Relaxed structures from a DFT study of these cases, among others:
- HfCl4 adsorbed on a full inhibitor layer of (dimethylamino)trimethylsilane (bound by SiMe3(NMe2) + H* → SiC3H9* + C2H7N; 3.4 per nm²) on amorphous InGaZnO4 with 6.9 OH per nm²
- the reaction HfCl4 → HfCl3* + Cl* at a full inhibitor layer of (dimethylamino)trimethylsilane (bound by SiMe3(NMe2) + H* → SiC3H9* + C2H7N; 3.4 per nm²) on amorphous InGaZnO4 with 6.9 OH per nm²
- the reaction O-H* + HfCl4 → O-HfCl3* + HCl at a full inhibitor layer of (dimethylamino)trimethylsilane (bound by SiMe3(NMe2) + H* → SiC3H9* + C2H7N; 3.4 per nm²) on amorphous InGaZnO4 with 6.9 OH per nm²
- the reaction O-[C3H9Si]* + HfCl4 → O-HfCl3* + [C3H9Si]Cl at a full inhibitor layer of (dimethylamino)trimethylsilane (bound by SiMe3(NMe2) + H* → SiC3H9* + C2H7N; 3.4 per nm²) on amorphous InGaZnO4 with 6.9 OH per nm²
- HfCl4 adsorbed on a full inhibitor layer of (dimethylamino)trimethylsilane (bound by SiMe3(NMe2) + H* → SiC3H9* + C2H7N; 3.4 per nm²), less one molecule per cell, on amorphous InGaZnO4 with 6.9 OH per nm²
- the reaction HfCl4 → HfCl3* + Cl* at a full inhibitor layer of (dimethylamino)trimethylsilane (bound by SiMe3(NMe2) + H* → SiC3H9* + C2H7N; 3.4 per nm²), less one molecule per cell, on amorphous InGaZnO4 with 6.9 OH per nm²
- the reaction O-H* + HfCl4 → O-HfCl3* + HCl at a full inhibitor layer of (dimethylamino)trimethylsilane (bound by SiMe3(NMe2) + H* → SiC3H9* + C2H7N; 3.4 per nm²), less one molecule per cell, on amorphous InGaZnO4 with 6.9 OH per nm²
- the reaction HfCl4 → HfCl4* (between the inhibitors) at a full inhibitor layer of (dimethylamino)trimethylsilane (bound by SiMe3(NMe2) + H* → SiC3H9* + C2H7N; 3.4 per nm²), less one molecule per cell, on amorphous InGaZnO4 with 6.9 OH per nm²

They can include metastable forms and reference structures, such as a clean host or a free molecule. Learned potentials proposed many of the starting structures, and made any amorphous part.

A slab (C9Cl4Ga12H38HfIn12O55Si3Zn12), relaxed in r2SCAN+rVV10 with the first 49 atoms held:
146
Lattice="10.829 0 0 0.3179 10.7511 0 0 0 30" pbc="T T F"
H 6.159 1.301 6.038
H 9.985 6.903 6
O 6.706 1.677 6.732
H 1.831 8.44 6.737
O 10.09 6.826 6.95
O 8.868 9.608 7.05
H 6.772 5.285 7.134
O 2.513 8.651 7.381
H 3.297 10.146 7.561
Zn 3.717 7.121 7.902
Zn 6.086 3.032 8.03
O 6.423 4.947 7.963
O 2.601 5.678 8.016
In 7.698 0.346 8.124
Zn 0.766 6.134 8.088
Ga 9.493 8.29 8.071
O 3.888 10.652 8.162
O 5.386 7.717 8.442
O 4.489 2.702 9.114
O 0.259 7.92 9.051
O 1.716 3.176 9.243
Zn 1.709 9.127 9.236
Ga 4.83 9.322 9.173
O 7.258 2.042 9.269
In 2.622 1.39 9.402
H 9.552 5.044 9.396
O 10.501 5.272 9.447
O 6.345 10.305 9.376
O 8.415 7.617 9.45
In 3.377 4.463 9.578
In 6.727 6.307 9.645
O 9.246 10.389 9.787
O 0.994 0.127 9.881
O 3.435 8.629 10.243
In 5.629 1.426 10.6
O 8.09 4.944 10.619
O 4.987 5.459 10.582
Ga 10.218 0.599 10.681
O 9.913 2.411 10.734
Zn 8.079 2.971 10.749
In 10.23 7.105 10.838
In 7.68 9.351 10.783
In 0.573 3.853 10.89
O 3.678 0.929 11.12
O 2.184 5.177 11.183
Zn 4.381 7.154 11.381
O 6.287 7.765 11.385
O 6.467 2.804 11.964
Zn 2.419 8.977 11.968
O 0.557 8.509 11.888
O 6.593 0.08 11.967
O 1.539 2.354 12.106
O 10.396 5.537 12.209
Zn 5.672 4.573 12.289
Ga 8.678 4.976 12.441
O 9.962 0.347 12.524
O 8.757 8.315 12.472
Ga 2.898 1.187 12.863
O 3.31 7.319 12.908
Ga 7.096 7.537 13.069
Ga 10.27 9.343 13.093
O 8.9 3.294 13.203
O 7.179 5.713 13.216
In 2.318 5.427 13.278
O 3.047 10.105 13.323
In 10.755 2.186 13.44
In 6.575 1.274 13.591
O 4.262 4.582 13.654
O 4.471 1.627 13.871
O 6.01 8.455 14.2
Zn 4.096 8.616 14.173
O 1.634 1.343 14.443
O 0.962 4.068 14.506
Ga 4.734 3.213 14.757
O 1.372 6.577 14.843
O 10.777 9.616 14.843
O 7.464 0.027 15.027
O 6.612 2.951 15.03
Ga 8.415 3.386 15.018
Zn 1.872 10.301 15.178
H 1.881 7.283 15.295
O 9.748 2.137 15.459
O 9.135 4.994 15.496
Ga 6.947 9.24 15.597
Ga 0.231 5.361 15.743
O 2.887 8.709 15.739
Zn 9.233 0.332 15.751
O 8.273 7.986 15.784
H 5.023 5.617 15.989
In 1.497 2.577 16.08
O 3.634 3.116 16.272
Zn 10.241 8.477 16.314
H 3.402 8.848 16.545
Ga 8.534 6.365 16.606
H 4.861 7.185 16.746
H 3.737 3.884 16.848
C 4.743 6.112 16.926
O 10.356 6.701 16.945
O 5.682 9.445 16.886
O 1.403 0.684 16.985
H 3.674 5.952 17.105
H 5.532 10.372 17.097
O 0.93 4.27 17.194
O 9.956 10.11 17.404
H 0.619 0.431 17.492
O 7.418 5.775 17.843
H 7.858 1.571 18.314
H 5.583 3.2 18.289
Si 5.88 5.693 18.36
H 6.714 0.241 18.53
C 7.622 0.697 18.931
Si 0.851 4.399 18.864
H 0.961 6.861 18.911
H 7.934 8.183 18.855
Si 9.344 10.216 18.941
H 9.539 3.186 19.003
H 2.972 3.122 19.095
C 5.653 3.976 19.057
H 1.602 2.043 19.233
H 9.257 4.919 19.153
H 2.565 6.164 19.182
H 5.646 7.956 19.304
Cl 3.663 10.225 19.316
C 9.935 4.111 19.434
C 1.502 6.054 19.408
H 9.575 7.79 19.379
C 1.96 3.04 19.497
C 8.771 8.527 19.466
H 6.534 3.746 19.663
H 4.782 3.899 19.71
C 5.557 6.945 19.711
H 7.393 1.061 19.936
H 10.667 1.07 19.94
H 0.752 10.157 20.001
C 10.372 0.032 20.106
H 4.548 6.819 20.114
H 9.9 4.006 20.523
H 1.384 6.171 20.489
H 6.266 6.837 20.535
H 8.432 8.527 20.505
H 2.041 3.081 20.587
H 10.348 10.704 21.142
Hf 4.014 9.938 21.569
Cl 6.263 9.861 22.073
Cl 2.907 8.08 22.366
Cl 2.817 1.018 22.652

A slab (C9Ga12H38In12O55Si3Zn12), relaxed in r2SCAN+rVV10 with the first 49 atoms held:
141
Lattice="10.829 0 0 0.3179 10.7511 0 0 0 30" pbc="T T F"
H 6.159 1.301 6.038
H 9.985 6.903 6
O 6.706 1.677 6.732
H 1.831 8.44 6.737
O 10.09 6.826 6.95
O 8.868 9.608 7.05
H 6.772 5.285 7.134
O 2.513 8.651 7.381
H 3.297 10.146 7.561
Zn 3.717 7.121 7.902
Zn 6.086 3.032 8.03
O 6.423 4.947 7.963
O 2.601 5.678 8.016
In 7.698 0.346 8.124
Zn 0.766 6.134 8.088
Ga 9.493 8.29 8.071
O 3.888 10.652 8.162
O 5.386 7.717 8.442
O 4.489 2.702 9.114
O 0.259 7.92 9.051
O 1.716 3.176 9.243
Zn 1.709 9.127 9.236
Ga 4.83 9.322 9.173
O 7.258 2.042 9.269
In 2.622 1.39 9.402
H 9.552 5.044 9.396
O 10.501 5.272 9.447
O 6.345 10.305 9.376
O 8.415 7.617 9.45
In 3.377 4.463 9.578
In 6.727 6.307 9.645
O 9.246 10.389 9.787
O 0.994 0.127 9.881
O 3.435 8.629 10.243
In 5.629 1.426 10.6
O 8.09 4.944 10.619
O 4.987 5.459 10.582
Ga 10.218 0.599 10.681
O 9.913 2.411 10.734
Zn 8.079 2.971 10.749
In 10.23 7.105 10.838
In 7.68 9.351 10.783
In 0.573 3.853 10.89
O 3.678 0.929 11.12
O 2.184 5.177 11.183
Zn 4.381 7.154 11.381
O 6.287 7.765 11.385
O 6.467 2.804 11.964
Zn 2.419 8.977 11.968
O 0.559 8.509 11.881
O 6.594 0.081 11.968
O 1.541 2.357 12.109
O 10.396 5.537 12.21
Zn 5.674 4.572 12.284
Ga 8.677 4.976 12.443
O 9.959 0.347 12.522
O 8.758 8.312 12.472
Ga 2.896 1.187 12.864
O 3.308 7.318 12.908
Ga 7.095 7.538 13.07
Ga 10.272 9.342 13.084
O 8.898 3.294 13.204
O 7.176 5.713 13.214
In 2.318 5.426 13.28
O 3.053 10.104 13.322
In 10.753 2.185 13.439
In 6.569 1.27 13.594
O 4.261 4.581 13.644
O 4.467 1.633 13.871
O 6.015 8.457 14.204
Zn 4.099 8.61 14.173
O 1.623 1.337 14.444
O 0.96 4.058 14.513
Ga 4.731 3.22 14.755
O 10.787 9.603 14.83
O 1.383 6.558 14.861
O 7.468 0.023 15.028
O 6.608 2.949 15.035
Ga 8.415 3.384 15.019
Zn 1.886 10.293 15.175
H 1.889 7.269 15.31
O 9.745 2.129 15.455
O 9.128 4.999 15.485
Ga 6.945 9.24 15.606
Zn 9.244 0.319 15.737
Ga 0.222 5.344 15.745
O 2.894 8.698 15.741
O 8.262 7.978 15.814
H 5.269 5.714 15.86
In 1.482 2.566 16.089
O 3.614 3.124 16.257
Zn 10.249 8.453 16.292
H 3.425 8.859 16.533
Ga 8.543 6.354 16.629
H 5.014 7.235 16.701
H 3.813 5.974 16.84
C 4.892 6.151 16.793
H 3.788 3.814 16.908
O 5.656 9.507 16.865
O 1.462 0.673 17
O 10.368 6.691 16.953
H 5.58 10.434 17.11
O 0.824 4.216 17.216
O 9.987 10.081 17.371
H 0.674 0.41 17.492
H 5.82 3.144 17.926
O 7.474 5.734 17.891
Si 5.901 5.614 18.284
H 7.727 1.456 18.502
H 1.636 6.83 18.555
H 9.398 1.972 18.705
C 5.592 3.827 18.75
H 7.278 9.225 18.739
Si 0.881 4.511 18.865
H 3.015 5.791 18.933
Si 9.523 10.271 18.945
C 8.634 1.292 19.092
H 2.511 2.607 19.087
H 4.569 3.635 19.085
H 9.241 4.234 19.127
C 1.97 5.988 19.167
H 8.48 8.043 19.254
C 8.158 9.082 19.372
H 9.753 5.858 19.549
H 5.454 7.748 19.467
H 0.903 2.144 19.624
C 1.623 2.966 19.615
H 6.254 3.565 19.581
C 10.033 4.806 19.611
C 5.552 6.7 19.761
H 1.045 10.539 19.765
H 0.474 8.88 19.925
C 11.006 9.927 20.026
H 8.415 1.59 20.12
H 1.922 6.295 20.216
H 4.646 6.412 20.296
H 7.841 9.202 20.412
H 6.389 6.627 20.459
H 1.914 3.152 20.653
H 10.052 4.519 20.667
H 10.781 10.104 21.082

A slab (C9Ga12H38In12O55Si3Zn12), relaxed in r2SCAN+rVV10 with the first 49 atoms held:
141
Lattice="10.829 0 0 0.3179 10.7511 0 0 0 30" pbc="T T F"
H 6.159 1.301 6.038
H 9.985 6.903 6
O 6.706 1.677 6.732
H 1.831 8.44 6.737
O 10.09 6.826 6.95
O 8.868 9.608 7.05
H 6.772 5.285 7.134
O 2.513 8.651 7.381
H 3.297 10.146 7.561
Zn 3.717 7.121 7.902
Zn 6.086 3.032 8.03
O 6.423 4.947 7.963
O 2.601 5.678 8.016
In 7.698 0.346 8.124
Zn 0.766 6.134 8.088
Ga 9.493 8.29 8.071
O 3.888 10.652 8.162
O 5.386 7.717 8.442
O 4.489 2.702 9.114
O 0.259 7.92 9.051
O 1.716 3.176 9.243
Zn 1.709 9.127 9.236
Ga 4.83 9.322 9.173
O 7.258 2.042 9.269
In 2.622 1.39 9.402
H 9.552 5.044 9.396
O 10.501 5.272 9.447
O 6.345 10.305 9.376
O 8.415 7.617 9.45
In 3.377 4.463 9.578
In 6.727 6.307 9.645
O 9.246 10.389 9.787
O 0.994 0.127 9.881
O 3.435 8.629 10.243
In 5.629 1.426 10.6
O 8.09 4.944 10.619
O 4.987 5.459 10.582
Ga 10.218 0.599 10.681
O 9.913 2.411 10.734
Zn 8.079 2.971 10.749
In 10.23 7.105 10.838
In 7.68 9.351 10.783
In 0.573 3.853 10.89
O 3.678 0.929 11.12
O 2.184 5.177 11.183
Zn 4.381 7.154 11.381
O 6.287 7.765 11.385
O 6.467 2.804 11.964
Zn 2.419 8.977 11.968
O 0.559 8.508 11.884
O 6.593 0.079 11.969
O 1.541 2.357 12.11
O 10.396 5.539 12.211
Zn 5.672 4.572 12.287
Ga 8.677 4.978 12.439
O 9.962 0.348 12.525
O 8.758 8.314 12.472
Ga 2.897 1.187 12.864
O 3.308 7.317 12.907
Ga 7.096 7.538 13.068
Ga 10.274 9.342 13.088
O 8.901 3.3 13.207
O 7.178 5.714 13.216
In 2.316 5.426 13.28
O 3.051 10.105 13.322
In 10.757 2.191 13.444
In 6.57 1.271 13.593
O 4.259 4.578 13.648
O 4.469 1.629 13.87
O 6.011 8.449 14.205
Zn 4.096 8.611 14.169
O 1.632 1.34 14.445
O 0.958 4.062 14.516
Ga 4.734 3.215 14.755
O 10.787 9.607 14.836
O 1.381 6.564 14.857
O 7.452 0.023 15.035
O 6.611 2.951 15.029
Ga 8.415 3.388 15.02
Zn 1.884 10.298 15.182
H 1.886 7.276 15.305
O 9.746 2.133 15.452
O 9.129 4.994 15.517
Ga 6.938 9.234 15.605
Zn 9.239 0.322 15.716
O 2.893 8.7 15.739
Ga 0.229 5.354 15.755
O 8.277 7.993 15.803
H 5.171 5.587 15.937
In 1.504 2.57 16.087
O 3.637 3.114 16.273
Zn 10.249 8.479 16.319
H 3.426 8.849 16.532
Ga 8.542 6.372 16.628
H 4.933 7.165 16.657
C 4.827 6.092 16.847
H 3.764 3.863 16.867
O 5.653 9.42 16.882
O 1.442 0.674 17
H 3.751 5.915 16.959
O 10.366 6.704 16.955
O 0.901 4.247 17.209
H 5.566 10.322 17.203
O 9.997 10.13 17.385
H 0.639 0.414 17.475
H 6.957 0.682 17.841
O 7.451 5.817 17.904
H 8.127 1.891 18.34
H 5.661 3.208 18.252
Si 5.889 5.709 18.347
C 7.666 0.942 18.632
H 7.693 8.446 18.718
Si 0.897 4.427 18.876
H 2.613 6.223 18.917
Si 9.266 10.351 18.852
C 5.658 3.983 19.022
H 0.976 6.881 18.966
H 2.981 3.076 19.069
H 1.576 2.053 19.246
H 9.567 3.285 19.246
H 9.332 5.03 19.222
C 1.616 6.079 19.337
H 5.471 7.954 19.307
H 9.231 7.943 19.427
C 8.493 8.751 19.395
H 7.093 1.126 19.544
C 1.978 3.036 19.498
H 4.748 3.886 19.616
C 10.006 4.237 19.551
H 6.502 3.775 19.688
C 5.481 6.933 19.694
H 10.607 1.137 19.891
C 10.223 0.139 20.103
H 4.5 6.728 20.129
H 0.561 10.201 20.128
H 1.699 6.171 20.423
H 8.056 8.838 20.393
H 6.219 6.881 20.498
H 2.088 3.079 20.585
H 10.03 4.248 20.645
H 9.79 0.166 21.107

A slab (C9Cl4Ga12H38HfIn12O55Si3Zn12), relaxed in r2SCAN+rVV10 with the first 49 atoms held:
146
Lattice="10.829 0 0 0.3179 10.7511 0 0 0 30" pbc="T T F"
H 6.159 1.301 6.038
H 9.985 6.903 6
O 6.706 1.677 6.732
H 1.831 8.44 6.737
O 10.09 6.826 6.95
O 8.868 9.608 7.05
H 6.772 5.285 7.134
O 2.513 8.651 7.381
H 3.297 10.146 7.561
Zn 3.717 7.121 7.902
Zn 6.086 3.032 8.03
O 6.423 4.947 7.963
O 2.601 5.678 8.016
In 7.698 0.346 8.124
Zn 0.766 6.134 8.088
Ga 9.493 8.29 8.071
O 3.888 10.652 8.162
O 5.386 7.717 8.442
O 4.489 2.702 9.114
O 0.259 7.92 9.051
O 1.716 3.176 9.243
Zn 1.709 9.127 9.236
Ga 4.83 9.322 9.173
O 7.258 2.042 9.269
In 2.622 1.39 9.402
H 9.552 5.044 9.396
O 10.501 5.272 9.447
O 6.345 10.305 9.376
O 8.415 7.617 9.45
In 3.377 4.463 9.578
In 6.727 6.307 9.645
O 9.246 10.389 9.787
O 0.994 0.127 9.881
O 3.435 8.629 10.243
In 5.629 1.426 10.6
O 8.09 4.944 10.619
O 4.987 5.459 10.582
Ga 10.218 0.599 10.681
O 9.913 2.411 10.734
Zn 8.079 2.971 10.749
In 10.23 7.105 10.838
In 7.68 9.351 10.783
In 0.573 3.853 10.89
O 3.678 0.929 11.12
O 2.184 5.177 11.183
Zn 4.381 7.154 11.381
O 6.287 7.765 11.385
O 6.467 2.804 11.964
Zn 2.419 8.977 11.968
O 0.553 8.54 11.836
O 6.543 0.066 11.972
O 1.509 2.353 12.242
O 10.419 5.537 12.21
Zn 5.716 4.599 12.254
Ga 8.701 4.969 12.434
O 8.759 8.307 12.424
O 9.958 0.352 12.519
Ga 2.896 1.216 12.828
O 3.298 7.359 12.901
Ga 7.128 7.529 13.089
Ga 10.25 9.341 13.078
O 8.93 3.325 13.249
O 7.199 5.703 13.207
In 2.293 5.452 13.268
O 3.063 10.149 13.305
In 6.627 1.29 13.572
In 10.716 2.107 13.592
O 4.256 4.641 13.565
O 4.437 1.677 13.866
O 6.014 8.425 14.241
Zn 4.122 8.622 14.188
O 0.904 4.02 14.584
O 1.556 1.276 14.684
Ga 4.772 3.316 14.673
O 10.928 9.453 14.738
O 6.6 3.009 14.911
O 1.441 6.452 14.908
O 7.932 10.728 14.858
Zn 1.879 10.152 14.983
H 4.452 0.613 15.141
Ga 8.397 3.428 15.051
H 1.877 7.258 15.277
O 9.637 2.129 15.522
O 8.378 7.892 15.455
Ga 7.105 9.236 15.485
O 9.064 4.972 15.728
O 2.834 8.593 15.68
Ga 0.208 5.332 15.827
O 5.05 10.732 15.854
In 1.645 2.687 16.138
O 3.711 3.291 16.194
Zn 10.276 8.546 16.237
Zn 8.785 0.624 16.296
H 3.187 8.633 16.582
Ga 8.599 6.505 16.651
H 4.03 3.861 16.911
O 10.428 6.772 16.932
O 0.776 4.179 17.315
H 5.978 4.232 17.283
H 4.985 5.725 17.317
O 6.682 9.316 17.319
H 2.959 6.079 17.414
O 9.828 10.025 17.434
Cl 6.966 1.543 17.621
Cl 2.319 0.79 17.687
Hf 4.928 0.005 17.809
H 6.885 8.478 17.79
C 5.449 4.946 17.923
O 7.563 6.734 18.106
H 1.785 7.137 18.173
C 2.395 6.251 18.332
H 4.694 4.41 18.504
Cl 4.143 8.809 18.629
H 10.514 1.753 18.717
Si 1.335 4.806 18.782
H 8.44 3.845 18.959
H 3.176 3.099 19.146
Si 6.734 5.671 19.067
H 3.109 6.471 19.126
H 1.51 9.339 19.117
Si 9.991 10.177 19.088
H 0.336 8.054 19.439
C 9.969 1.224 19.504
H 10.029 5.912 19.457
C 0.576 9.102 19.626
H 9.027 1.748 19.67
C 2.323 3.515 19.681
C 7.722 4.225 19.688
H 8.221 8.559 19.724
H 7.024 3.411 19.906
C 10.806 5.315 19.934
H 7.608 10.224 19.861
Cl 4.831 1.085 19.957
H 1.71 2.666 19.988
C 8.479 9.583 20.005
H 5.455 7.429 20.331
H 10.562 1.304 20.419
H 10.353 4.443 20.403
H 2.717 3.978 20.592
H 8.257 4.464 20.606
C 6.06 6.554 20.555
H 0.425 5.922 20.727
H 0.751 9.213 20.7
H 5.453 5.855 21.139
H 8.696 9.582 21.078
H 6.889 6.87 21.193

A slab (C9Cl3Ga12H37HfIn12O55Si3Zn12), relaxed in r2SCAN+rVV10 with the first 49 atoms held:
144
Lattice="10.829 0 0 0.3179 10.7511 0 0 0 30" pbc="T T F"
H 6.159 1.301 6.038
H 9.985 6.903 6
O 6.706 1.677 6.732
H 1.831 8.44 6.737
O 10.09 6.826 6.95
O 8.868 9.608 7.05
H 6.772 5.285 7.134
O 2.513 8.651 7.381
H 3.297 10.146 7.561
Zn 3.717 7.121 7.902
Zn 6.086 3.032 8.03
O 6.423 4.947 7.963
O 2.601 5.678 8.016
In 7.698 0.346 8.124
Zn 0.766 6.134 8.088
Ga 9.493 8.29 8.071
O 3.888 10.652 8.162
O 5.386 7.717 8.442
O 4.489 2.702 9.114
O 0.259 7.92 9.051
O 1.716 3.176 9.243
Zn 1.709 9.127 9.236
Ga 4.83 9.322 9.173
O 7.258 2.042 9.269
In 2.622 1.39 9.402
H 9.552 5.044 9.396
O 10.501 5.272 9.447
O 6.345 10.305 9.376
O 8.415 7.617 9.45
In 3.377 4.463 9.578
In 6.727 6.307 9.645
O 9.246 10.389 9.787
O 0.994 0.127 9.881
O 3.435 8.629 10.243
In 5.629 1.426 10.6
O 8.09 4.944 10.619
O 4.987 5.459 10.582
Ga 10.218 0.599 10.681
O 9.913 2.411 10.734
Zn 8.079 2.971 10.749
In 10.23 7.105 10.838
In 7.68 9.351 10.783
In 0.573 3.853 10.89
O 3.678 0.929 11.12
O 2.184 5.177 11.183
Zn 4.381 7.154 11.381
O 6.287 7.765 11.385
O 6.467 2.804 11.964
Zn 2.419 8.977 11.968
O 0.561 8.541 11.81
O 6.548 0.066 11.98
O 10.418 5.554 12.208
O 1.487 2.317 12.344
Zn 5.68 4.574 12.294
Ga 8.693 4.992 12.426
O 8.755 8.308 12.425
O 9.945 0.338 12.521
Ga 2.933 1.216 12.803
O 3.29 7.377 12.901
Ga 7.116 7.538 13.093
Ga 10.264 9.324 13.056
O 8.917 3.353 13.225
O 7.185 5.715 13.208
In 2.276 5.47 13.276
O 2.991 10.182 13.329
In 6.508 1.296 13.593
In 10.656 2.075 13.648
O 4.222 4.652 13.597
O 4.404 1.712 13.828
O 5.995 8.474 14.232
Zn 4.1 8.624 14.172
O 0.86 4.111 14.506
O 10.943 9.391 14.714
Ga 4.688 3.318 14.756
O 6.54 3.016 14.916
O 1.446 6.501 14.939
O 7.406 0.058 15.012
O 1.316 1.247 14.987
Ga 8.312 3.475 15.005
Zn 1.864 10.148 15.016
H 1.889 7.271 15.346
O 8.371 7.874 15.409
O 9.501 2.158 15.486
Ga 7.12 9.192 15.506
O 9.03 5.003 15.695
Ga 0.163 5.38 15.814
O 2.957 8.719 15.762
In 1.755 2.897 16.005
Zn 10.254 8.54 16.217
Zn 8.733 0.677 16.329
O 3.726 3.222 16.277
Ga 8.558 6.507 16.65
H 3.335 8.81 16.65
H 4.053 1.917 16.753
O 10.383 6.785 16.948
O 4.172 0.931 17.096
H 6.304 4.106 17.182
H 5.11 5.408 17.217
H 3.15 5.906 17.19
O 0.763 4.223 17.272
O 6.516 9.282 17.281
O 9.747 10.004 17.394
H 6.735 8.413 17.709
C 5.685 4.723 17.841
Cl 7.22 1.575 17.933
H 2.03 7.054 17.937
C 2.633 6.164 18.116
O 7.48 6.822 18.057
H 4.985 4.043 18.322
Hf 5.239 0.082 18.355
H 10.634 1.61 18.629
H 3.208 2.876 18.628
Si 1.554 4.765 18.669
H 3.386 6.417 18.863
H 1.443 9.177 18.855
H 8.73 4.075 19.021
Si 6.772 5.646 19.014
Cl 3.985 9.128 18.96
Si 10.004 10.098 19.04
H 0.258 7.895 19.11
C 2.505 3.313 19.337
C 0.541 8.905 19.405
C 10.205 1.088 19.491
H 10.399 5.931 19.61
H 8.064 8.657 19.607
H 1.832 2.526 19.684
C 8.004 4.458 19.742
H 9.376 1.695 19.855
C 0.373 5.303 19.992
C 8.494 9.577 20.013
H 7.442 3.597 20.118
H 5.143 7.188 20.136
H 7.73 10.357 20.075
H 3.096 3.625 20.203
H 0.142 1.055 20.27
C 5.899 6.464 20.434
Cl 5.083 1.133 20.48
H 10.763 4.444 20.5
H 0.806 8.891 20.465
H 8.546 4.896 20.58
H 0.93 5.885 20.733
H 5.414 5.694 21.042
H 8.783 9.365 21.047
H 6.618 6.979 21.077

A slab (C9Cl4Ga12H38HfIn12O55Si3Zn12), relaxed in r2SCAN+rVV10 with the first 49 atoms held:
146
Lattice="10.829 0 0 0.3179 10.7511 0 0 0 30" pbc="T T F"
H 6.159 1.301 6.038
H 9.985 6.903 6
O 6.706 1.677 6.732
H 1.831 8.44 6.737
O 10.09 6.826 6.95
O 8.868 9.608 7.05
H 6.772 5.285 7.134
O 2.513 8.651 7.381
H 3.297 10.146 7.561
Zn 3.717 7.121 7.902
Zn 6.086 3.032 8.03
O 6.423 4.947 7.963
O 2.601 5.678 8.016
In 7.698 0.346 8.124
Zn 0.766 6.134 8.088
Ga 9.493 8.29 8.071
O 3.888 10.652 8.162
O 5.386 7.717 8.442
O 4.489 2.702 9.114
O 0.259 7.92 9.051
O 1.716 3.176 9.243
Zn 1.709 9.127 9.236
Ga 4.83 9.322 9.173
O 7.258 2.042 9.269
In 2.622 1.39 9.402
H 9.552 5.044 9.396
O 10.501 5.272 9.447
O 6.345 10.305 9.376
O 8.415 7.617 9.45
In 3.377 4.463 9.578
In 6.727 6.307 9.645
O 9.246 10.389 9.787
O 0.994 0.127 9.881
O 3.435 8.629 10.243
In 5.629 1.426 10.6
O 8.09 4.944 10.619
O 4.987 5.459 10.582
Ga 10.218 0.599 10.681
O 9.913 2.411 10.734
Zn 8.079 2.971 10.749
In 10.23 7.105 10.838
In 7.68 9.351 10.783
In 0.573 3.853 10.89
O 3.678 0.929 11.12
O 2.184 5.177 11.183
Zn 4.381 7.154 11.381
O 6.287 7.765 11.385
O 6.467 2.804 11.964
Zn 2.419 8.977 11.968
O 0.561 8.524 11.864
O 6.608 0.108 11.966
Zn 5.73 4.612 12.235
O 10.363 5.551 12.208
O 1.541 2.372 12.286
Ga 8.641 4.973 12.434
O 8.774 8.307 12.399
O 10.022 0.365 12.534
Ga 2.941 1.25 12.82
O 3.273 7.359 12.904
Ga 10.221 9.343 13.047
O 8.966 3.347 13.243
O 7.161 5.725 13.201
In 2.317 5.448 13.279
Ga 7.174 7.574 13.254
O 2.967 10.195 13.316
O 4.239 4.614 13.494
In 6.623 1.292 13.595
In 10.771 2.175 13.639
H 10.95 6.38 13.623
O 4.427 1.669 13.922
O 5.898 8.648 14.046
Zn 4.049 8.671 14.137
O 0.772 6.553 14.343
O 1.073 4.016 14.644
Ga 4.77 3.349 14.67
O 1.509 1.3 14.844
O 10.707 9.57 14.79
O 6.598 3.049 14.851
Zn 1.739 10.195 14.868
O 7.495 0.034 15.025
Ga 8.387 3.396 15.044
H 4.439 0.438 15.218
O 7.982 7.838 15.18
O 9.607 2.081 15.472
Ga 6.793 9.337 15.522
O 9.058 4.97 15.666
Ga 0.161 5.288 15.744
Zn 9.245 0.232 15.832
O 4.982 10.465 15.844
Cl 2.6 8.365 15.998
O 3.696 3.699 16.137
In 1.837 2.709 16.26
Ga 8.568 6.626 16.423
Zn 10.955 8.482 16.423
H 5.371 5.61 16.713
O 10.398 6.77 16.797
H 4.232 3.418 16.911
O 0.896 4.278 17.293
O 10.518 10.125 17.347
H 4.748 7.113 17.398
O 6.452 9.362 17.389
O 2.767 1.164 17.554
Cl 5.654 2.211 17.582
C 5.054 6.093 17.644
Hf 4.603 0.031 17.913
H 6.904 8.675 17.914
H 2.063 0.631 17.95
H 7.794 0.967 17.985
H 4.17 5.571 18.008
O 7.695 6.865 17.977
H 9.165 2.067 18.13
H 2.288 6.834 18.252
C 8.63 1.249 18.626
H 7.482 3.869 18.805
Si 6.478 6.164 18.849
Si 1.137 4.731 18.908
Si 10.099 10.576 18.905
H 3.466 3.784 19.034
C 1.603 6.519 19.038
H 0.721 7.159 18.998
Cl 3.419 9.25 18.96
H 8.86 8.419 19.182
H 0.808 1.391 19.433
H 9.606 5.063 19.388
H 8.185 1.635 19.544
C 6.96 4.5 19.524
C 2.54 3.713 19.609
H 2.323 2.654 19.738
C 10.393 4.458 19.843
C 9.357 9.144 19.831
C 0.379 0.498 19.893
H 10.057 3.421 19.864
H 6.079 3.944 19.853
H 2.112 6.701 19.989
Cl 5.64 0.222 20.084
H 5.861 8.275 20.089
H 1.496 10.538 20.097
C 6.113 7.241 20.319
H 7.61 4.63 20.391
H 10.125 8.606 20.394
H 8.613 9.507 20.545
H 2.763 4.115 20.603
H 10.8 0.824 20.856
H 10.508 4.797 20.876
H 5.271 6.823 20.88
H 6.978 7.249 20.988
